Relaxed surfaces of SrCu5P3 (Cmcm)

Miller indices refer to the conventional cell with roughly a = 3.8 Å, b = 12.2 Å, c = 11.9 Å. A slab's termination, or an adsorbate's site, needn't be the most stable one. Unless it was free, the lattice is the bulk crystal's, which may come from another functional.

A (010) slab (20 Cu, 12 P and 4 Sr atoms), relaxed in RPBE:
36
Lattice="3.8668 0 0 0 12.0186 0 0 0 27.753" pbc="T T F"
Cu 0 6.008 8.082
Cu 1.933 4.358 8.709
Cu 1.933 1.832 8.806
P 1.933 6.726 8.898
P 0 3.048 9.186
P 1.933 11.558 9.16
Sr 0 9.146 9.716
Cu 0 0.61 9.955
Cu 0 5.074 10.358
Cu 1.933 6.759 11.278
Cu 1.933 11.262 11.479
Sr 1.933 2.937 12.026
P 1.933 8.964 12.309
P 0 0.527 12.42
P 0 5.4 12.553
Cu 0 7.709 13.068
Cu 0 10.222 13.103
Cu 1.933 6.028 13.849
Cu 1.933 0.019 13.904
Cu 0 1.699 14.685
Cu 0 4.213 14.65
P 0 11.409 15.2
P 0 6.536 15.333
P 1.933 2.955 15.444
Sr 1.933 8.947 15.727
Cu 1.933 5.253 16.274
Cu 1.933 0.749 16.476
Cu 0 11.084 17.395
Cu 0 6.619 17.798
Sr 0 3.137 18.037
P 1.933 5.549 18.593
P 0 9.058 18.567
P 1.933 0.717 18.855
Cu 1.933 7.841 18.947
Cu 1.933 10.367 19.044
Cu 0 12.017 19.671

A (010) slab with O added as an adsorbate (40 Cu, 1 O, 24 P and 8 Sr atoms), relaxed in RPBE with the first 38 atoms held:
73
Lattice="7.7335 0 0 0 12.0186 0 0 0 27.753" pbc="T T F"
Cu 0 6.008 6.832
Cu 3.867 6.008 6.832
Cu 1.933 4.358 7.459
Cu 5.8 4.358 7.459
Cu 1.933 1.832 7.556
Cu 5.8 1.832 7.556
P 1.933 6.726 7.648
P 5.8 6.726 7.648
P 0 3.048 7.936
P 3.867 3.048 7.936
P 1.933 11.558 7.91
P 5.8 11.558 7.91
Sr 0 9.146 8.466
Sr 3.867 9.146 8.466
Cu 0 0.61 8.705
Cu 3.867 0.61 8.705
Cu 0 5.074 9.108
Cu 3.867 5.074 9.108
Cu 1.933 6.759 10.028
Cu 5.8 6.759 10.028
Cu 1.933 11.262 10.229
Cu 5.8 11.262 10.229
Sr 1.933 2.937 10.776
Sr 5.8 2.937 10.776
P 1.933 8.964 11.059
P 5.8 8.964 11.059
P 0 0.527 11.17
P 3.867 0.527 11.17
P 0 5.4 11.303
P 3.867 5.4 11.303
Cu 0 7.709 11.818
Cu 3.867 7.709 11.818
Cu 0 10.222 11.853
Cu 3.867 10.222 11.853
Cu 1.933 6.028 12.599
Cu 5.8 6.028 12.599
Cu 1.933 0.019 12.654
Cu 5.8 0.019 12.654
Cu 3.884 4.208 13.409
Cu 7.716 4.208 13.409
Cu 3.868 1.7 13.454
Cu 7.733 1.7 13.454
P 3.869 11.413 13.958
P 7.731 11.413 13.958
P 0.008 6.544 14.087
P 3.858 6.544 14.087
P 1.933 2.96 14.23
P 5.8 2.95 14.223
Sr 1.933 8.958 14.463
Sr 5.8 8.954 14.476
Cu 1.933 5.248 14.98
Cu 5.8 5.236 15.04
Cu 1.933 0.748 15.22
Cu 5.8 0.741 15.244
Cu 0.021 11.088 16.161
Cu 3.846 11.088 16.161
Cu 3.9 6.664 16.532
Cu 7.7 6.664 16.532
Sr 0.026 3.118 16.912
Sr 3.84 3.118 16.912
P 1.933 5.665 17.225
P 0.001 9.033 17.297
P 3.866 9.033 17.297
P 5.8 5.54 17.371
P 1.933 0.646 17.596
P 5.8 0.69 17.629
Cu 5.8 7.837 17.747
Cu 1.933 7.859 17.8
Cu 1.933 10.344 17.804
Cu 5.8 10.356 17.792
O 1.933 4.29 18.061
Cu 3.869 12 18.455
Cu 7.732 12 18.455

A (010) slab with OH added as an adsorbate (40 Cu, 1 H, 1 O, 24 P and 8 Sr atoms), relaxed in RPBE with the first 38 atoms held:
74
Lattice="7.7335 0 0 0 12.0186 0 0 0 27.753" pbc="T T F"
Cu 0 6.008 6.832
Cu 3.867 6.008 6.832
Cu 1.933 4.358 7.459
Cu 5.8 4.358 7.459
Cu 1.933 1.832 7.556
Cu 5.8 1.832 7.556
P 1.933 6.726 7.648
P 5.8 6.726 7.648
P 0 3.048 7.936
P 3.867 3.048 7.936
P 1.933 11.558 7.91
P 5.8 11.558 7.91
Sr 0 9.146 8.466
Sr 3.867 9.146 8.466
Cu 0 0.61 8.705
Cu 3.867 0.61 8.705
Cu 0 5.074 9.108
Cu 3.867 5.074 9.108
Cu 1.933 6.759 10.028
Cu 5.8 6.759 10.028
Cu 1.933 11.262 10.229
Cu 5.8 11.262 10.229
Sr 1.933 2.937 10.776
Sr 5.8 2.937 10.776
P 1.933 8.964 11.059
P 5.8 8.964 11.059
P 0 0.527 11.17
P 3.867 0.527 11.17
P 0 5.4 11.303
P 3.867 5.4 11.303
Cu 0 7.709 11.818
Cu 3.867 7.709 11.818
Cu 0 10.222 11.853
Cu 3.867 10.222 11.853
Cu 1.933 6.028 12.599
Cu 5.8 6.028 12.599
Cu 1.933 0.019 12.654
Cu 5.8 0.019 12.654
Cu 3.878 1.701 13.427
Cu 7.725 1.7 13.429
Cu 3.887 4.218 13.399
Cu 7.715 4.217 13.398
P 3.867 11.416 13.957
P 7.732 11.414 13.954
P 0.009 6.549 14.092
P 3.86 6.549 14.094
P 1.935 2.931 14.178
P 5.801 2.96 14.198
Sr 1.934 8.96 14.464
Sr 5.801 8.961 14.474
Cu 1.934 5.168 14.982
Cu 5.802 5.277 15.046
Cu 1.949 0.727 15.215
Cu 5.8 0.732 15.224
Cu 0.011 11.103 16.153
Cu 3.868 11.095 16.156
Cu 3.938 6.705 16.56
Cu 7.671 6.704 16.557
Sr 3.882 3.104 16.768
Sr 7.726 3.1 16.764
P 1.938 5.779 17.161
P 3.885 9.084 17.323
P 7.725 9.087 17.319
P 5.805 5.549 17.39
P 1.937 0.725 17.6
P 5.806 0.753 17.621
Cu 1.937 7.947 17.767
Cu 5.806 7.873 17.779
Cu 1.939 10.419 17.808
Cu 5.805 10.416 17.807
O 1.935 4.283 18.215
Cu 0.004 0.043 18.431
Cu 3.872 0.047 18.43
H 1.936 4.537 19.154

A (010) slab with OH added as an adsorbate (40 Cu, 1 H, 1 O, 24 P and 8 Sr atoms), relaxed in RPBE with the first 38 atoms held:
74
Lattice="7.7335 0 0 0 12.0186 0 0 0 27.753" pbc="T T F"
Cu 0 6.008 6.832
Cu 3.867 6.008 6.832
Cu 1.933 4.358 7.459
Cu 5.8 4.358 7.459
Cu 1.933 1.832 7.556
Cu 5.8 1.832 7.556
P 1.933 6.726 7.648
P 5.8 6.726 7.648
P 0 3.048 7.936
P 3.867 3.048 7.936
P 1.933 11.558 7.91
P 5.8 11.558 7.91
Sr 0 9.146 8.466
Sr 3.867 9.146 8.466
Cu 0 0.61 8.705
Cu 3.867 0.61 8.705
Cu 0 5.074 9.108
Cu 3.867 5.074 9.108
Cu 1.933 6.759 10.028
Cu 5.8 6.759 10.028
Cu 1.933 11.262 10.229
Cu 5.8 11.262 10.229
Sr 1.933 2.937 10.776
Sr 5.8 2.937 10.776
P 1.933 8.964 11.059
P 5.8 8.964 11.059
P 0 0.527 11.17
P 3.867 0.527 11.17
P 0 5.4 11.303
P 3.867 5.4 11.303
Cu 0 7.709 11.818
Cu 3.867 7.709 11.818
Cu 0 10.222 11.853
Cu 3.867 10.222 11.853
Cu 1.933 6.028 12.599
Cu 5.8 6.028 12.599
Cu 1.933 0.019 12.654
Cu 5.8 0.019 12.654
Cu 3.89 4.202 13.413
Cu 7.711 4.202 13.413
Cu 3.885 1.699 13.457
Cu 7.715 1.699 13.457
P 3.873 11.411 13.945
P 7.728 11.411 13.945
P 3.876 6.54 14.067
P 7.724 6.54 14.067
P 1.933 2.953 14.21
P 5.8 2.951 14.25
Sr 1.933 8.927 14.473
Sr 5.8 8.982 14.479
Cu 1.933 5.2 14.971
Cu 5.8 5.232 15.051
Cu 1.933 0.782 15.181
Cu 5.8 0.781 15.308
Cu 0.078 11.112 16.145
Cu 3.789 11.112 16.145
Cu 3.924 6.735 16.513
Cu 7.676 6.735 16.513
Sr 0.078 3.18 17.05
Sr 3.789 3.18 17.05
P 1.933 5.81 17.153
P 5.8 5.64 17.358
P 3.882 9.119 17.37
P 7.719 9.119 17.37
P 1.933 0.564 17.503
P 5.8 0.776 17.699
Cu 1.933 7.959 17.683
Cu 5.8 7.915 17.773
Cu 5.8 10.441 17.807
Cu 1.933 10.346 17.87
Cu 0.002 12.004 18.446
Cu 3.864 12.004 18.446
O 1.933 3.408 18.607
H 1.933 4.08 19.307

A (010) slab with OH added as an adsorbate (40 Cu, 1 H, 1 O, 24 P and 8 Sr atoms), relaxed in RPBE with the first 38 atoms held:
74
Lattice="7.7335 0 0 0 12.0186 0 0 0 27.753" pbc="T T F"
Cu 0 6.008 6.832
Cu 3.867 6.008 6.832
Cu 1.933 4.358 7.459
Cu 5.8 4.358 7.459
Cu 1.933 1.832 7.556
Cu 5.8 1.832 7.556
P 1.933 6.726 7.648
P 5.8 6.726 7.648
P 0 3.048 7.936
P 3.867 3.048 7.936
P 1.933 11.558 7.91
P 5.8 11.558 7.91
Sr 0 9.146 8.466
Sr 3.867 9.146 8.466
Cu 0 0.61 8.705
Cu 3.867 0.61 8.705
Cu 0 5.074 9.108
Cu 3.867 5.074 9.108
Cu 1.933 6.759 10.028
Cu 5.8 6.759 10.028
Cu 1.933 11.262 10.229
Cu 5.8 11.262 10.229
Sr 1.933 2.937 10.776
Sr 5.8 2.937 10.776
P 1.933 8.964 11.059
P 5.8 8.964 11.059
P 0 0.527 11.17
P 3.867 0.527 11.17
P 0 5.4 11.303
P 3.867 5.4 11.303
Cu 0 7.709 11.818
Cu 3.867 7.709 11.818
Cu 0 10.222 11.853
Cu 3.867 10.222 11.853
Cu 1.933 6.028 12.599
Cu 5.8 6.028 12.599
Cu 1.933 0.019 12.654
Cu 5.8 0.019 12.654
Cu 3.866 1.727 13.369
Cu 0 4.208 13.413
Cu 3.866 4.236 13.401
Cu -0.001 1.664 13.493
P 0 11.34 13.956
P 3.867 11.424 13.969
P 0 6.572 14.096
P 3.866 6.562 14.076
P 1.949 2.977 14.189
P 5.783 2.977 14.189
Sr 1.962 8.97 14.43
Sr 5.77 8.97 14.429
Cu 1.955 5.267 15.034
Cu 5.778 5.267 15.034
Cu 2.138 0.834 15.217
Cu 5.593 0.835 15.216
Cu 7.732 11.79 16.127
Cu 3.868 11.045 16.169
Cu 7.731 6.381 16.503
Cu 3.865 6.685 16.538
Sr 7.732 3.112 16.772
Sr 3.865 3.184 16.815
P 3.863 8.982 17.234
P 1.961 5.558 17.378
P 5.768 5.556 17.378
P 1.806 0.641 17.605
P 5.919 0.638 17.603
Cu 1.791 7.849 17.676
Cu 5.935 7.849 17.674
Cu 2.051 10.308 17.914
Cu 5.672 10.306 17.924
Cu 3.862 0.173 18.319
P 7.728 9.155 18.545
Cu 7.73 11.516 18.561
H 7.73 7.614 20.146
O 7.72 8.589 20.142

A (113) slab with O added as an adsorbate (80 Cu, 1 O, 48 P and 16 Sr atoms), relaxed in RPBE with the first 75 atoms held:
145
Lattice="6.472 0 0 0.4586 32.6806 0 0 0 26.2569" pbc="T T F"
P 4.467 32.504 6.649
Cu 5.488 1.51 6.719
Cu 6.297 3.994 6.667
P 0.955 16.259 6.822
Cu 2.321 18.088 6.857
P 6.462 28.887 6.971
P 2.967 12.644 7.055
Sr 1.434 31.812 7.293
Sr 4.333 15.612 7.446
Cu 4.763 30.331 7.525
Cu 3.162 1.831 7.624
P 0.955 2.294 7.622
Cu 1.237 14.059 7.599
P 4.402 3.933 7.797
Cu 2.153 4.337 7.764
P 4.287 18.769 7.833
P 1.493 20.163 7.763
Cu 4.602 27.704 7.8
Cu 1.114 11.44 7.869
Cu 6.499 18.161 7.94
Cu 5.713 20.626 7.923
Cu 2.165 28.696 7.937
Cu 5.149 12.457 8.012
Sr 4.571 7.084 8.081
Cu 3.441 10.584 8.135
Sr 1.577 23.341 8.067
Cu 0.447 26.833 8.093
P 2.682 26.322 8.197
Cu 1.071 8.602 8.286
P 5.667 10.063 8.259
Cu 4.564 24.877 8.27
P 1.382 6.354 8.679
P 4.899 22.646 8.723
Cu 3.427 20.692 9.043
Cu 4.578 32.329 9.058
Cu 5.198 2.053 9.216
Cu 6.425 4.332 9.201
Cu 1.086 15.981 9.221
Cu 2.211 18.394 9.383
P 3.257 30.176 9.382
P 6.238 13.884 9.496
P 5.394 26.477 9.839
P 1.927 10.173 9.875
Cu 1.128 1.997 10.105
Cu 6.344 11.473 10.234
Cu 4.602 18.33 10.23
Cu 3.324 27.753 10.155
Sr 6.506 29.508 10.222
Sr 3.012 13.204 10.318
P 6.605 32.673 10.433
Cu 2.282 7.747 10.532
P 3.342 1.337 10.581
Cu 6.449 8.877 10.615
Cu 4.137 9.877 10.59
P 3.126 16.352 10.57
Cu 5.744 24.053 10.552
Cu 3.437 25.175 10.589
Cu 1.124 26.189 10.574
P 0.34 17.69 10.712
Cu 2.35 32.007 10.682
Sr 3.423 4.541 10.774
Cu 0.136 6.207 10.796
Sr 0.457 20.867 10.827
Cu 3.589 22.489 10.793
Cu 5.337 15.668 10.865
P 4.5 7.484 11.146
P 1.503 23.809 11.142
P 0.293 3.822 11.504
P 3.739 20.181 11.554
Cu 5.425 1.828 11.845
Cu 3.363 29.679 11.77
Cu 4.619 32.105 11.806
Cu 6.364 13.352 11.912
Cu 1.156 15.756 11.951
Cu 2.412 18.182 11.987
P 5.023 11.346 12.245
P 2.038 27.68 12.2
P 0.82 7.691 12.61
P 4.27 24.054 12.61
Sr 5.322 26.994 12.927
Cu 6.913 32.193 12.886
Cu 5.178 8.942 12.955
Sr 1.877 10.631 12.975
Cu 3.46 15.865 13.037
Cu 2.186 25.373 12.962
P 5.439 30.168 13.04
Cu 5.345 6.291 13.14
Cu 1.182 5.299 13.17
Cu 3.036 7.418 13.226
P 1.954 13.841 13.203
Cu 4.653 21.674 13.174
Cu 2.343 22.691 13.182
Cu 6.503 23.804 13.199
P 2.652 31.508 13.184
Sr 2.303 1.974 13.437
P 5.654 15.196 13.351
Cu 5.451 3.702 13.522
Sr 5.706 18.367 13.518
Cu 1.178 29.533 13.529
Cu 4.113 13.11 13.6
Cu 2.445 20.112 13.605
P 3.392 5.002 13.882
P 0.381 21.394 13.91
P 5.553 1.294 14.26
P 2.578 17.705 14.379
Cu 3.576 29.464 14.374
Cu 5.39 10.813 14.523
Cu 6.419 13.179 14.536
Cu 4.695 31.875 14.535
Cu 1.276 15.633 14.649
Cu 2.348 27.174 14.706
P 0.873 25.221 15.031
P 3.945 8.836 15.097
P 6.124 5.12 15.486
Cu 4.251 6.584 15.463
P 3.098 21.563 15.548
Cu 1.201 22.991 15.492
Cu 1.878 4.593 15.622
Cu 0.169 2.722 15.746
Sr 0.748 8.098 15.674
Cu 2.204 13.399 15.698
Cu 5.335 21.061 15.662
Sr 4.197 24.533 15.69
Cu 3.634 19.192 15.825
Cu 6.534 27.24 15.831
Cu 5.747 29.697 15.841
Cu 4.206 3.738 15.883
Cu 3.12 10.845 15.947
P 1.487 29.093 15.924
P 0.884 11.315 15.994
Cu 1.18 20.197 15.97
P 4.28 27.701 15.994
P 4.377 12.906 16.146
Cu 0.938 17.597 16.1
Cu 4.082 1.121 16.156
Sr 1.442 32.249 16.307
P 2.352 2.533 16.698
Sr 4.397 16.068 16.671
P 5.792 19.018 16.825
Cu 3.449 29.775 16.901
P 4.817 31.604 16.935
Cu 5.388 11.049 17.023
P 1.256 15.256 16.993
Cu 6.465 13.4 17.09
O 2.368 15.822 17.962

A (113) slab with O added as an adsorbate (80 Cu, 1 O, 48 P and 16 Sr atoms), relaxed in RPBE with the first 75 atoms held:
145
Lattice="6.472 0 0 0.4586 32.6806 0 0 0 26.2569" pbc="T T F"
P 4.467 32.504 6.649
Cu 5.488 1.51 6.719
Cu 6.297 3.994 6.667
P 0.955 16.259 6.822
Cu 2.321 18.088 6.857
P 6.462 28.887 6.971
P 2.967 12.644 7.055
Sr 1.434 31.812 7.293
Sr 4.333 15.612 7.446
Cu 4.763 30.331 7.525
Cu 3.162 1.831 7.624
P 0.955 2.294 7.622
Cu 1.237 14.059 7.599
P 4.402 3.933 7.797
Cu 2.153 4.337 7.764
P 4.287 18.769 7.833
P 1.493 20.163 7.763
Cu 4.602 27.704 7.8
Cu 1.114 11.44 7.869
Cu 6.499 18.161 7.94
Cu 5.713 20.626 7.923
Cu 2.165 28.696 7.937
Cu 5.149 12.457 8.012
Sr 4.571 7.084 8.081
Cu 3.441 10.584 8.135
Sr 1.577 23.341 8.067
Cu 0.447 26.833 8.093
P 2.682 26.322 8.197
Cu 1.071 8.602 8.286
P 5.667 10.063 8.259
Cu 4.564 24.877 8.27
P 1.382 6.354 8.679
P 4.899 22.646 8.723
Cu 3.427 20.692 9.043
Cu 4.578 32.329 9.058
Cu 5.198 2.053 9.216
Cu 6.425 4.332 9.201
Cu 1.086 15.981 9.221
Cu 2.211 18.394 9.383
P 3.257 30.176 9.382
P 6.238 13.884 9.496
P 5.394 26.477 9.839
P 1.927 10.173 9.875
Cu 1.128 1.997 10.105
Cu 6.344 11.473 10.234
Cu 4.602 18.33 10.23
Cu 3.324 27.753 10.155
Sr 6.506 29.508 10.222
Sr 3.012 13.204 10.318
P 6.605 32.673 10.433
Cu 2.282 7.747 10.532
P 3.342 1.337 10.581
Cu 6.449 8.877 10.615
Cu 4.137 9.877 10.59
P 3.126 16.352 10.57
Cu 5.744 24.053 10.552
Cu 3.437 25.175 10.589
Cu 1.124 26.189 10.574
P 0.34 17.69 10.712
Cu 2.35 32.007 10.682
Sr 3.423 4.541 10.774
Cu 0.136 6.207 10.796
Sr 0.457 20.867 10.827
Cu 3.589 22.489 10.793
Cu 5.337 15.668 10.865
P 4.5 7.484 11.146
P 1.503 23.809 11.142
P 0.293 3.822 11.504
P 3.739 20.181 11.554
Cu 5.425 1.828 11.845
Cu 3.363 29.679 11.77
Cu 4.619 32.105 11.806
Cu 6.364 13.352 11.912
Cu 1.156 15.756 11.951
Cu 2.412 18.182 11.987
P 4.978 11.373 12.182
P 2.042 27.677 12.202
P 0.817 7.717 12.643
P 4.277 24.045 12.611
Sr 5.327 26.99 12.927
Cu 6.914 32.185 12.885
Sr 1.881 10.644 12.975
Cu 2.191 25.368 12.962
P 5.442 30.165 13.039
Cu 3.028 7.23 13.084
Cu 5.093 8.908 13.072
Cu 3.439 15.857 13.069
Cu 1.188 5.256 13.179
Cu 5.396 6.3 13.185
P 1.94 13.838 13.193
Cu 4.659 21.663 13.191
Cu 2.35 22.68 13.171
Cu 6.51 23.797 13.201
P 2.655 31.504 13.184
P 5.64 15.202 13.334
Sr 2.309 1.963 13.441
Cu 5.456 3.692 13.522
Sr 5.747 18.359 13.543
Cu 1.185 29.532 13.527
Cu 4.129 13.197 13.608
Cu 2.476 20.091 13.623
P 3.409 4.978 13.893
P 0.394 21.384 13.92
P 5.558 1.286 14.259
Cu 5.323 10.969 14.382
P 2.606 17.669 14.372
Cu 3.584 29.455 14.375
Cu 4.699 31.867 14.539
Cu 6.492 13.225 14.566
Cu 1.167 15.63 14.65
Cu 2.353 27.166 14.707
P 0.884 25.213 15.033
Cu 4.221 6.602 15.446
P 4.113 8.886 15.408
P 6.131 5.11 15.471
P 3.122 21.539 15.543
Cu 1.233 22.986 15.487
Cu 1.887 4.578 15.628
Cu 0.178 2.71 15.743
Sr 0.834 8.057 15.717
Cu 5.342 21.004 15.664
Sr 4.212 24.52 15.686
Cu 6.54 27.23 15.835
Cu 4.215 3.726 15.893
Cu 2.235 13.503 15.855
Cu 3.663 19.105 15.875
P 1.492 29.087 15.92
Cu 5.75 29.683 15.855
Cu 3.012 10.872 15.979
P 0.81 11.298 15.976
Cu 1.215 20.2 15.968
P 4.286 27.689 15.997
P 4.409 12.746 16.057
Cu 4.09 1.111 16.161
Cu 1.143 17.63 16.203
Sr 1.445 32.239 16.31
Sr 4.665 15.903 16.629
P 2.357 2.522 16.707
Cu 5.308 10.479 16.775
P 5.855 18.976 16.815
Cu 3.451 29.764 16.901
P 4.82 31.593 16.939
P 1.498 15.463 17.016
Cu 6.439 13.062 17.142
O 6.64 14.954 17.839

A (113) slab with OH added as an adsorbate (80 Cu, 1 H, 1 O, 48 P and 16 Sr atoms), relaxed in RPBE with the first 75 atoms held:
146
Lattice="6.472 0 0 0.4586 32.6806 0 0 0 26.2569" pbc="T T F"
P 4.467 32.504 6.649
Cu 5.488 1.51 6.719
Cu 6.297 3.994 6.667
P 0.955 16.259 6.822
Cu 2.321 18.088 6.857
P 6.462 28.887 6.971
P 2.967 12.644 7.055
Sr 1.434 31.812 7.293
Sr 4.333 15.612 7.446
Cu 4.763 30.331 7.525
Cu 3.162 1.831 7.624
P 0.955 2.294 7.622
Cu 1.237 14.059 7.599
P 4.402 3.933 7.797
Cu 2.153 4.337 7.764
P 4.287 18.769 7.833
P 1.493 20.163 7.763
Cu 4.602 27.704 7.8
Cu 1.114 11.44 7.869
Cu 6.499 18.161 7.94
Cu 5.713 20.626 7.923
Cu 2.165 28.696 7.937
Cu 5.149 12.457 8.012
Sr 4.571 7.084 8.081
Cu 3.441 10.584 8.135
Sr 1.577 23.341 8.067
Cu 0.447 26.833 8.093
P 2.682 26.322 8.197
Cu 1.071 8.602 8.286
P 5.667 10.063 8.259
Cu 4.564 24.877 8.27
P 1.382 6.354 8.679
P 4.899 22.646 8.723
Cu 3.427 20.692 9.043
Cu 4.578 32.329 9.058
Cu 5.198 2.053 9.216
Cu 6.425 4.332 9.201
Cu 1.086 15.981 9.221
Cu 2.211 18.394 9.383
P 3.257 30.176 9.382
P 6.238 13.884 9.496
P 5.394 26.477 9.839
P 1.927 10.173 9.875
Cu 1.128 1.997 10.105
Cu 6.344 11.473 10.234
Cu 4.602 18.33 10.23
Cu 3.324 27.753 10.155
Sr 6.506 29.508 10.222
Sr 3.012 13.204 10.318
P 6.605 32.673 10.433
Cu 2.282 7.747 10.532
P 3.342 1.337 10.581
Cu 6.449 8.877 10.615
Cu 4.137 9.877 10.59
P 3.126 16.352 10.57
Cu 5.744 24.053 10.552
Cu 3.437 25.175 10.589
Cu 1.124 26.189 10.574
P 0.34 17.69 10.712
Cu 2.35 32.007 10.682
Sr 3.423 4.541 10.774
Cu 0.136 6.207 10.796
Sr 0.457 20.867 10.827
Cu 3.589 22.489 10.793
Cu 5.337 15.668 10.865
P 4.5 7.484 11.146
P 1.503 23.809 11.142
P 0.293 3.822 11.504
P 3.739 20.181 11.554
Cu 5.425 1.828 11.845
Cu 3.363 29.679 11.77
Cu 4.619 32.105 11.806
Cu 6.364 13.352 11.912
Cu 1.156 15.756 11.951
Cu 2.412 18.182 11.987
P 5.024 11.349 12.248
P 2.041 27.679 12.201
P 0.772 7.703 12.629
P 4.278 24.047 12.612
Sr 5.325 26.994 12.929
Cu 6.909 32.192 12.889
Cu 5.173 8.987 13.001
Sr 1.861 10.614 12.994
Cu 3.455 15.872 13.035
Cu 2.194 25.372 12.964
P 5.438 30.168 13.042
Cu 5.315 6.319 13.15
Cu 1.154 5.322 13.165
Cu 2.989 7.442 13.205
P 1.994 13.847 13.169
Cu 4.655 21.665 13.201
Cu 2.345 22.68 13.16
Cu 6.511 23.807 13.203
P 2.648 31.507 13.18
P 5.664 15.203 13.337
Sr 2.29 1.975 13.429
Cu 5.428 3.712 13.508
Sr 5.765 18.359 13.54
Cu 1.179 29.533 13.525
Cu 4.169 13.154 13.633
Cu 2.468 20.1 13.609
P 3.365 5.007 13.861
P 0.393 21.382 13.925
P 5.54 1.298 14.255
P 2.563 17.685 14.372
Cu 3.575 29.461 14.373
Cu 6.558 13.22 14.501
Cu 4.684 31.879 14.533
Cu 5.364 10.905 14.579
Cu 1.269 15.586 14.66
Cu 2.351 27.169 14.713
P 3.818 8.833 15.024
P 0.883 25.216 15.036
P 6.087 5.149 15.443
Cu 4.179 6.595 15.442
P 3.12 21.531 15.549
Cu 1.238 22.985 15.483
Cu 1.843 4.607 15.6
Cu 0.144 2.739 15.734
Cu 5.349 21.005 15.674
Sr 4.211 24.521 15.688
Cu 3.648 19.131 15.845
Cu 6.536 27.238 15.837
Cu 5.745 29.7 15.838
Cu 4.179 3.755 15.862
Cu 3.141 10.867 15.937
P 0.903 11.44 15.904
Cu 2.357 13.432 15.857
P 1.487 29.096 15.92
Cu 1.206 20.15 15.954
P 4.283 27.699 15.998
Sr 0.533 8.247 16.092
Cu 4.065 1.133 16.151
P 4.546 12.755 16.176
Cu 1.089 17.527 16.261
Sr 1.433 32.255 16.302
Sr 4.508 15.965 16.444
P 2.33 2.55 16.68
P 5.833 18.953 16.789
Cu 3.447 29.778 16.898
P 4.81 31.612 16.931
Cu 6.566 13.488 17.034
P 1.434 15.327 17.052
Cu 5.474 10.931 17.221
O 6.008 9.231 18.043
H 5.321 8.867 18.621

A (113) slab with OH added as an adsorbate (80 Cu, 1 H, 1 O, 48 P and 16 Sr atoms), relaxed in RPBE with the first 75 atoms held:
146
Lattice="6.472 0 0 0.4586 32.6806 0 0 0 26.2569" pbc="T T F"
P 4.467 32.504 6.649
Cu 5.488 1.51 6.719
Cu 6.297 3.994 6.667
P 0.955 16.259 6.822
Cu 2.321 18.088 6.857
P 6.462 28.887 6.971
P 2.967 12.644 7.055
Sr 1.434 31.812 7.293
Sr 4.333 15.612 7.446
Cu 4.763 30.331 7.525
Cu 3.162 1.831 7.624
P 0.955 2.294 7.622
Cu 1.237 14.059 7.599
P 4.402 3.933 7.797
Cu 2.153 4.337 7.764
P 4.287 18.769 7.833
P 1.493 20.163 7.763
Cu 4.602 27.704 7.8
Cu 1.114 11.44 7.869
Cu 6.499 18.161 7.94
Cu 5.713 20.626 7.923
Cu 2.165 28.696 7.937
Cu 5.149 12.457 8.012
Sr 4.571 7.084 8.081
Cu 3.441 10.584 8.135
Sr 1.577 23.341 8.067
Cu 0.447 26.833 8.093
P 2.682 26.322 8.197
Cu 1.071 8.602 8.286
P 5.667 10.063 8.259
Cu 4.564 24.877 8.27
P 1.382 6.354 8.679
P 4.899 22.646 8.723
Cu 3.427 20.692 9.043
Cu 4.578 32.329 9.058
Cu 5.198 2.053 9.216
Cu 6.425 4.332 9.201
Cu 1.086 15.981 9.221
Cu 2.211 18.394 9.383
P 3.257 30.176 9.382
P 6.238 13.884 9.496
P 5.394 26.477 9.839
P 1.927 10.173 9.875
Cu 1.128 1.997 10.105
Cu 6.344 11.473 10.234
Cu 4.602 18.33 10.23
Cu 3.324 27.753 10.155
Sr 6.506 29.508 10.222
Sr 3.012 13.204 10.318
P 6.605 32.673 10.433
Cu 2.282 7.747 10.532
P 3.342 1.337 10.581
Cu 6.449 8.877 10.615
Cu 4.137 9.877 10.59
P 3.126 16.352 10.57
Cu 5.744 24.053 10.552
Cu 3.437 25.175 10.589
Cu 1.124 26.189 10.574
P 0.34 17.69 10.712
Cu 2.35 32.007 10.682
Sr 3.423 4.541 10.774
Cu 0.136 6.207 10.796
Sr 0.457 20.867 10.827
Cu 3.589 22.489 10.793
Cu 5.337 15.668 10.865
P 4.5 7.484 11.146
P 1.503 23.809 11.142
P 0.293 3.822 11.504
P 3.739 20.181 11.554
Cu 5.425 1.828 11.845
Cu 3.363 29.679 11.77
Cu 4.619 32.105 11.806
Cu 6.364 13.352 11.912
Cu 1.156 15.756 11.951
Cu 2.412 18.182 11.987
P 5.027 11.357 12.25
P 2.047 27.697 12.187
P 0.816 7.697 12.608
P 4.267 24.034 12.614
Cu 2.229 25.394 12.936
Sr 5.326 26.988 12.931
Cu 6.919 32.195 12.885
Cu 5.181 8.976 12.96
Sr 1.897 10.637 12.982
P 5.448 30.172 13.037
Cu 5.34 6.305 13.142
Cu 3.423 15.853 13.065
Cu 1.176 5.303 13.172
Cu 3.034 7.432 13.219
P 1.983 13.837 13.167
Cu 2.278 22.701 13.196
Cu 6.5 23.85 13.216
P 2.662 31.517 13.188
P 5.638 15.187 13.319
Cu 4.569 21.662 13.317
Sr 2.306 1.979 13.436
Cu 5.445 3.708 13.517
Sr 5.71 18.359 13.508
Cu 2.396 20.099 13.543
Cu 1.195 29.546 13.521
Cu 4.201 13.184 13.648
P 3.389 5.007 13.878
P 0.336 21.387 13.929
P 5.56 1.301 14.257
P 2.495 17.691 14.371
Cu 3.596 29.478 14.378
Cu 6.614 13.095 14.531
Cu 4.714 31.881 14.537
Cu 5.341 10.852 14.557
Cu 1.194 15.49 14.701
Cu 2.401 27.189 14.704
P 0.958 25.272 14.964
P 3.928 8.823 15.076
P 2.996 21.523 15.425
P 6.128 5.123 15.481
Cu 4.245 6.576 15.469
Cu 1.88 4.599 15.623
Cu 1.119 23.007 15.59
Cu 0.173 2.728 15.744
Sr 0.743 8.096 15.673
Cu 3.611 19.218 15.761
Cu 1.103 20.059 15.804
Sr 4.281 24.462 15.816
Cu 6.574 27.258 15.801
Cu 4.209 3.746 15.88
Cu 5.274 21.132 15.941
P 1.521 29.113 15.916
Cu 5.776 29.708 15.86
Cu 3.143 10.827 16.001
P 0.898 11.234 15.972
P 4.323 27.717 15.992
P 4.343 12.864 16.12
Cu 4.095 1.131 16.156
Cu 2.139 13.32 16.187
Cu 0.958 17.481 16.206
Sr 1.461 32.262 16.31
Sr 4.305 16.03 16.429
P 2.358 2.54 16.696
P 5.741 18.938 16.739
Cu 3.474 29.787 16.908
P 4.837 31.617 16.94
Cu 6.273 13.655 17.024
O 5.778 22.929 16.953
Cu 5.471 11.169 17.095
P 1.285 15.337 17.117
H 6.039 22.675 17.851
